Relaxed structures from a DFT study of a free-standing (-111) film of 6 cation layers cut from monoclinic (P21/c) HfO2; bare, doped with 1 Ti for Hf per 44 Å² cell

They can include metastable forms, forms that only their symmetry keeps from distorting, and reference structures, such as a clean host or a free molecule. Many lattices were held, and may come from another functional. Learned potentials proposed many of the starting structures, and made any amorphous part.

A film (23 Hf, 48 O and 1 Ti atoms), relaxed in r2SCAN+rVV10:
72
Lattice="6.6928 0 0 3.2212 6.5086 0 0 0 32.1" pbc="T T F"
O 8.475 4.314 6.989
O 5.52 3.463 7.427
O 0.293 0.12 7.543
O 3.377 2.29 7.886
Hf 3.538 4.403 7.877
Hf 5.364 1.519 8.147
O 7.222 6.441 8.173
Hf 2.073 0.811 8.436
Hf 7.123 4.386 8.421
O 7.311 2.251 8.927
O 5.13 5.337 9.137
O 2.358 4.481 9.483
O 5.115 1.828 10.105
O 2.355 1.094 10.484
O 6.864 4.178 10.716
Hf 7.068 2.014 11.029
O 3.408 6.48 11.146
Hf 5.353 5.553 11.258
Hf 8.807 4.922 11.458
O 4.059 4.019 11.609
Hf 3.845 2 11.731
O 7.308 6.337 12.017
O 1.887 2.896 12.238
O 5.773 2.111 12.602
O 5.139 6.019 13.265
O 9.042 5.197 13.638
O 3.613 1.783 13.861
Hf 7.069 6.104 14.156
O 6.871 4.076 14.269
Hf 2.116 3.196 14.423
Hf 5.579 2.526 14.6
O 0.826 1.642 14.743
Hf 3.851 6.12 14.843
O 4.086 3.938 15.158
O 5.347 0.519 15.368
O 5.786 6.211 15.744
O 1.912 3.632 16.404
O 5.821 2.815 16.782
O 3.614 5.908 16.99
Hf 3.846 3.726 17.305
O 3.65 1.695 17.414
Hf 5.591 0.808 17.551
Hf 2.36 0.14 17.725
O 7.516 5.767 17.872
Hf 7.323 3.74 17.992
O 0.865 1.553 18.295
O 5.346 4.647 18.513
O 2.557 3.838 18.879
O 5.398 1.198 19.55
O 2.593 0.426 19.916
O 7.082 3.509 20.127
Hf 7.321 1.336 20.426
O 3.645 5.827 20.569
Hf 5.579 4.913 20.686
Hf 2.351 4.283 20.894
O 4.285 3.359 20.972
Hf 4.096 1.322 21.123
O 7.52 5.643 21.461
O 2.128 2.247 21.659
O 6.038 1.547 22.032
O 5.345 5.292 22.691
O 2.566 4.499 23.012
O 3.836 1.029 23.2
Hf 2.446 2.541 23.725
Hf 7.334 5.413 23.691
Hf 5.783 1.792 24.006
O 1.117 0.967 24.139
O 7.21 3.378 24.098
Ti 4.301 5.569 24.194
O 4.219 3.122 24.573
O 8.851 6.377 24.707
O 5.788 5.522 25.111

A film (23 Hf, 48 O and 1 Ti atoms), relaxed in r2SCAN+rVV10:
72
Lattice="6.6928 0 0 3.2212 6.5086 0 0 0 32.1" pbc="T T F"
O 8.479 4.316 6.994
O 5.524 3.465 7.433
O 0.298 0.122 7.549
O 3.381 2.293 7.892
Hf 3.543 4.405 7.882
Hf 5.368 1.521 8.153
O 7.227 6.443 8.18
Hf 2.077 0.813 8.441
Hf 7.128 4.388 8.426
O 7.316 2.253 8.933
O 5.134 5.339 9.142
O 2.362 4.484 9.488
O 5.12 1.829 10.111
O 2.359 1.095 10.49
O 6.869 4.179 10.721
Hf 7.073 2.015 11.035
O 3.413 6.48 11.152
Hf 5.358 5.554 11.263
Hf 8.812 4.922 11.463
O 4.063 4.02 11.614
Hf 3.85 2.001 11.737
O 7.313 6.337 12.022
O 1.891 2.896 12.244
O 5.777 2.112 12.608
O 5.144 6.018 13.27
O 9.047 5.197 13.644
O 3.618 1.783 13.867
Hf 7.074 6.104 14.161
O 6.876 4.076 14.275
Hf 2.122 3.196 14.43
Hf 5.584 2.526 14.606
O 0.831 1.642 14.749
Hf 3.856 6.119 14.848
O 4.09 3.938 15.164
O 5.352 0.519 15.375
O 5.791 6.209 15.748
O 1.918 3.633 16.411
O 5.826 2.817 16.788
O 3.618 5.906 16.996
Hf 3.852 3.726 17.313
O 3.655 1.694 17.415
Hf 5.593 0.809 17.556
Hf 2.365 0.138 17.729
O 7.522 5.766 17.877
Hf 7.328 3.74 17.997
O 0.866 1.55 18.292
O 5.355 4.649 18.522
O 2.564 3.833 18.887
O 5.399 1.203 19.559
O 2.589 0.439 19.913
O 7.086 3.496 20.13
Hf 7.324 1.328 20.414
O 3.656 5.82 20.567
Hf 5.6 4.911 20.698
Hf 2.342 4.293 20.897
O 4.308 3.348 21.001
Hf 4.094 1.295 21.136
O 7.532 5.663 21.425
O 2.109 2.232 21.677
O 6.052 1.51 22.055
O 5.368 5.401 22.691
O 2.676 4.465 22.966
O 3.826 1.092 23.252
Hf 2.384 2.54 23.711
Ti 7.131 5.452 23.816
O 7.153 3.497 23.927
Hf 5.761 1.808 23.984
Hf 4.078 5.426 24.196
O 1.034 1.065 24.314
O 4.178 3.253 24.636
O 8.782 6.31 24.607
O 5.968 5.573 25.106

A film (23 Hf, 48 O and 1 Ti atoms), relaxed in r2SCAN+rVV10:
72
Lattice="6.6928 0 0 3.2212 6.5086 0 0 0 32.2" pbc="T T F"
O 8.466 4.327 7.022
O 5.511 3.475 7.459
O 0.285 0.132 7.575
O 3.368 2.303 7.919
Hf 3.53 4.416 7.91
Hf 5.355 1.531 8.18
O 7.214 6.453 8.207
Hf 2.065 0.823 8.469
Hf 7.115 4.399 8.453
O 7.303 2.263 8.96
O 5.121 5.349 9.169
O 2.349 4.495 9.515
O 5.106 1.838 10.138
O 2.346 1.105 10.518
O 6.856 4.189 10.749
Hf 7.06 2.025 11.062
O 3.4 6.491 11.182
Hf 5.344 5.563 11.291
Hf 8.799 4.931 11.491
O 4.049 4.029 11.639
Hf 3.837 2.01 11.765
O 7.301 6.346 12.051
O 1.878 2.905 12.272
O 5.764 2.125 12.635
O 5.132 6.02 13.3
O 9.035 5.202 13.673
O 3.605 1.789 13.895
Hf 7.062 6.11 14.189
O 6.864 4.083 14.311
Hf 2.109 3.202 14.458
Hf 5.572 2.53 14.636
O 0.818 1.646 14.771
Hf 3.843 6.124 14.878
O 4.079 3.942 15.196
O 5.34 0.523 15.404
O 5.778 6.221 15.777
O 1.907 3.627 16.442
O 5.817 2.815 16.819
O 3.607 5.908 17.026
Hf 3.841 3.726 17.343
O 3.646 1.696 17.456
Hf 5.584 0.81 17.592
Hf 2.357 0.139 17.758
O 7.511 5.765 17.905
Hf 7.321 3.739 18.029
O 0.86 1.55 18.329
O 5.345 4.648 18.545
O 2.552 3.838 18.918
O 5.396 1.194 19.594
O 2.584 0.435 19.954
O 7.084 3.497 20.171
Hf 7.318 1.322 20.455
O 3.642 5.816 20.616
Hf 5.585 4.909 20.716
Hf 2.344 4.272 20.941
O 4.285 3.35 21.002
Hf 4.084 1.317 21.176
O 7.534 5.66 21.478
O 2.117 2.23 21.73
O 6.041 1.518 22.073
O 5.366 5.291 22.697
O 2.556 4.439 23.05
O 3.827 1.087 23.265
Ti 2.388 2.49 23.675
Hf 7.288 5.436 23.753
Hf 5.825 1.829 24.011
O 7.238 3.369 23.996
O 1.207 1.076 24.186
Hf 4.166 5.386 24.274
O 4.113 3.181 24.56
O 8.935 6.394 24.7
O 5.914 5.453 25.178

A film (23 Hf, 48 O and 1 Ti atoms), relaxed in r2SCAN+rVV10:
72
Lattice="6.6928 0 0 3.2212 6.5086 0 0 0 32.1" pbc="T T F"
O 8.472 4.316 6.997
O 5.517 3.465 7.435
O 0.29 0.121 7.55
O 3.374 2.292 7.891
Hf 3.535 4.405 7.885
Hf 5.361 1.521 8.153
O 7.22 6.443 8.182
Hf 2.07 0.813 8.443
Hf 7.12 4.388 8.428
O 7.309 2.253 8.934
O 5.127 5.339 9.144
O 2.355 4.482 9.49
O 5.112 1.83 10.112
O 2.352 1.097 10.491
O 6.861 4.18 10.723
Hf 7.066 2.017 11.035
O 3.406 6.482 11.152
Hf 5.35 5.555 11.266
Hf 8.804 4.925 11.465
O 4.056 4.022 11.619
Hf 3.843 2.002 11.737
O 7.305 6.339 12.024
O 1.884 2.898 12.243
O 5.77 2.112 12.607
O 5.137 6.021 13.274
O 9.039 5.202 13.646
O 3.611 1.784 13.867
Hf 7.065 6.107 14.165
O 6.868 4.079 14.276
Hf 2.115 3.199 14.425
Hf 5.577 2.526 14.605
O 0.823 1.644 14.743
Hf 3.847 6.124 14.853
O 4.087 3.942 15.16
O 5.343 0.522 15.382
O 5.783 6.218 15.754
O 1.913 3.627 16.403
O 5.82 2.812 16.787
O 3.608 5.911 16.995
Hf 3.848 3.733 17.304
O 3.65 1.699 17.414
Hf 5.577 0.806 17.565
Hf 2.363 0.147 17.738
O 7.516 5.764 17.869
Hf 7.319 3.739 17.985
O 0.845 1.539 18.308
O 5.351 4.657 18.505
O 2.556 3.843 18.866
O 5.352 1.184 19.59
O 2.655 0.47 19.942
O 7.076 3.493 20.103
Hf 7.342 1.321 20.421
O 3.684 5.803 20.529
Hf 5.639 4.951 20.673
O 4.307 3.269 20.95
Hf 2.341 4.287 20.868
Ti 4.169 1.412 21.071
O 7.544 5.641 21.403
O 2.113 2.268 21.619
O 6.016 1.509 21.979
O 5.342 5.284 22.637
O 2.594 4.498 22.982
O 3.863 1.083 23.072
Hf 2.416 2.501 23.644
Hf 7.281 5.449 23.656
Hf 5.791 1.816 23.939
O 7.18 3.392 23.925
O 1.096 1.019 24.151
Hf 4.167 5.433 24.237
O 4.192 3.174 24.565
O 8.858 6.393 24.668
O 5.929 5.548 25.103

A film (23 Hf, 48 O and 1 Ti atoms), relaxed in r2SCAN+rVV10:
72
Lattice="6.6928 0 0 3.2212 6.5086 0 0 0 32.1" pbc="T T F"
O 8.475 4.331 7.001
O 5.519 3.48 7.439
O 0.293 0.139 7.555
O 3.376 2.311 7.905
Hf 3.538 4.422 7.889
Hf 5.363 1.537 8.162
O 7.22 6.459 8.181
Hf 2.072 0.829 8.45
Hf 7.123 4.405 8.432
O 7.311 2.269 8.943
O 5.129 5.355 9.149
O 2.355 4.508 9.493
O 5.115 1.837 10.122
O 2.355 1.109 10.5
O 6.865 4.193 10.729
Hf 7.068 2.029 11.046
O 3.409 6.495 11.17
Hf 5.353 5.567 11.269
Hf 8.808 4.932 11.472
O 4.057 4.031 11.61
Hf 3.845 2.015 11.749
O 7.31 6.349 12.033
O 1.886 2.908 12.257
O 5.771 2.136 12.618
O 5.141 6.012 13.279
O 9.044 5.199 13.656
O 3.613 1.793 13.877
Hf 7.071 6.111 14.167
O 6.877 4.085 14.309
Hf 2.117 3.202 14.453
Hf 5.58 2.534 14.622
O 0.825 1.645 14.752
Hf 3.853 6.122 14.857
O 4.085 3.94 15.189
O 5.348 0.526 15.378
O 5.785 6.23 15.748
O 1.923 3.61 16.448
O 5.82 2.814 16.804
O 3.613 5.899 17.002
Hf 3.841 3.718 17.342
O 3.65 1.695 17.451
Hf 5.595 0.804 17.558
Hf 2.364 0.13 17.729
O 7.518 5.759 17.865
Hf 7.323 3.736 18.032
O 0.88 1.543 18.291
O 5.348 4.644 18.515
O 2.557 3.863 18.968
O 5.409 1.213 19.541
O 2.572 0.39 19.926
O 7.061 3.457 20.123
Hf 7.342 1.342 20.418
O 3.594 5.77 20.566
Hf 5.612 4.872 20.674
Ti 2.439 4.34 20.87
O 4.264 3.362 20.985
Hf 4.1 1.306 21.093
O 7.609 5.604 21.359
O 2.145 2.256 21.61
O 6.059 1.516 22.017
O 5.396 5.352 22.62
O 2.608 4.499 22.912
O 3.88 1.055 23.178
Hf 2.43 2.525 23.635
Hf 7.321 5.433 23.662
Hf 5.837 1.8 23.971
O 7.211 3.389 23.954
O 1.131 1.028 24.184
Hf 4.205 5.428 24.219
O 4.214 3.209 24.539
O 8.912 6.354 24.673
O 5.957 5.519 25.099

A film (23 Hf, 48 O and 1 Ti atoms), relaxed in r2SCAN+rVV10:
72
Lattice="6.6928 0 0 3.2212 6.5086 0 0 0 32.1" pbc="T T F"
O 8.48 4.341 6.981
O 5.518 3.504 7.425
O 0.294 0.166 7.536
O 3.376 2.35 7.936
Hf 3.536 4.454 7.88
Hf 5.358 1.562 8.143
O 7.205 6.486 8.105
Hf 2.073 0.851 8.429
Hf 7.126 4.436 8.408
O 7.312 2.295 8.926
O 5.131 5.383 9.136
O 2.345 4.585 9.474
O 5.118 1.807 10.108
O 2.359 1.113 10.483
O 6.865 4.219 10.701
Hf 7.066 2.043 11.015
O 0.201 0.009 11.211
Hf 5.36 5.573 11.257
Hf 8.796 4.962 11.473
O 4.048 4.042 11.585
Hf 3.837 2.012 11.746
O 7.3 6.353 12.083
O 1.873 2.927 12.225
O 5.769 2.198 12.58
O 5.193 6.018 13.28
O 9.038 5.2 13.626
O 3.596 1.815 13.85
Ti 6.982 6.031 14.152
O 6.853 4.175 14.279
Hf 2.117 3.221 14.394
Hf 5.532 2.508 14.568
O 7.483 1.67 14.687
Hf 3.828 6.142 14.794
O 4.089 3.964 15.134
O 5.294 0.503 15.298
O 5.832 6.26 15.655
O 1.916 3.614 16.378
O 5.819 2.811 16.74
O 3.634 5.924 16.921
Hf 3.848 3.728 17.266
O 3.656 1.701 17.387
Hf 5.588 0.805 17.489
Hf 2.375 0.143 17.666
O 7.519 5.763 17.816
Hf 7.321 3.734 17.952
O 0.87 1.548 18.241
O 5.35 4.652 18.459
O 2.557 3.849 18.841
O 5.405 1.195 19.497
O 2.596 0.429 19.856
O 7.083 3.496 20.085
Hf 7.329 1.322 20.367
O 3.649 5.815 20.518
Hf 5.587 4.913 20.646
Hf 2.349 4.279 20.85
O 4.293 3.349 20.94
Hf 4.108 1.307 21.071
O 7.53 5.652 21.388
O 2.127 2.227 21.617
O 6.058 1.506 21.994
O 5.351 5.324 22.627
O 2.572 4.487 22.97
O 3.863 1.064 23.173
Hf 2.41 2.504 23.668
Hf 7.272 5.437 23.688
O 7.179 3.383 23.949
Hf 5.812 1.797 23.955
O 1.106 1.02 24.201
Hf 4.165 5.42 24.229
O 4.19 3.194 24.562
O 8.877 6.364 24.679
O 5.92 5.515 25.119

A film (23 Hf, 48 O and 1 Ti atoms), relaxed in r2SCAN+rVV10:
72
Lattice="6.6928 0 0 3.2212 6.5086 0 0 0 32.1" pbc="T T F"
O 8.454 4.332 6.995
O 5.499 3.48 7.433
O 0.272 0.139 7.549
O 3.356 2.31 7.897
Hf 3.517 4.421 7.883
Hf 5.343 1.536 8.153
O 7.201 6.459 8.178
Hf 2.052 0.828 8.445
Hf 7.101 4.405 8.427
O 7.291 2.27 8.936
O 5.108 5.355 9.144
O 2.335 4.504 9.487
O 5.095 1.841 10.113
O 2.334 1.11 10.494
O 6.842 4.196 10.724
Hf 7.047 2.031 11.037
O 3.386 6.497 11.154
Hf 5.329 5.571 11.272
Hf 8.786 4.939 11.46
O 4.034 4.034 11.609
Hf 3.829 2.017 11.738
O 7.287 6.351 12.028
O 1.867 2.914 12.242
O 5.753 2.132 12.611
O 5.113 6.024 13.278
O 9.02 5.21 13.644
O 3.596 1.796 13.87
Hf 7.045 6.112 14.161
O 6.855 4.086 14.302
Hf 2.101 3.207 14.411
Hf 5.564 2.519 14.623
O 7.505 1.651 14.726
Hf 3.806 6.142 14.867
O 4.083 3.958 15.169
O 5.32 0.525 15.387
O 5.752 6.215 15.744
O 1.926 3.623 16.396
O 5.815 2.769 16.796
O 3.551 5.968 17.018
Hf 3.866 3.735 17.286
O 3.699 1.688 17.39
Ti 5.51 0.785 17.556
Hf 2.349 0.178 17.69
O 7.581 5.823 17.815
Hf 7.322 3.729 17.946
O 0.893 1.593 18.254
O 5.385 4.686 18.45
O 2.565 3.824 18.851
O 5.411 1.191 19.424
O 2.608 0.441 19.864
O 7.083 3.514 20.087
Hf 7.345 1.339 20.337
O 3.659 5.832 20.505
Hf 5.6 4.929 20.64
Hf 2.357 4.298 20.836
O 4.308 3.362 20.922
Hf 4.119 1.328 21.047
O 7.545 5.673 21.375
O 2.14 2.244 21.598
O 6.059 1.52 21.956
O 5.362 5.336 22.617
O 2.584 4.502 22.96
O 3.872 1.079 23.146
Hf 2.42 2.518 23.647
Hf 7.282 5.453 23.672
Hf 5.82 1.813 23.923
O 7.186 3.397 23.923
O 1.113 1.033 24.171
Hf 4.174 5.434 24.215
O 4.202 3.204 24.541
O 8.884 6.384 24.657
O 5.93 5.532 25.105
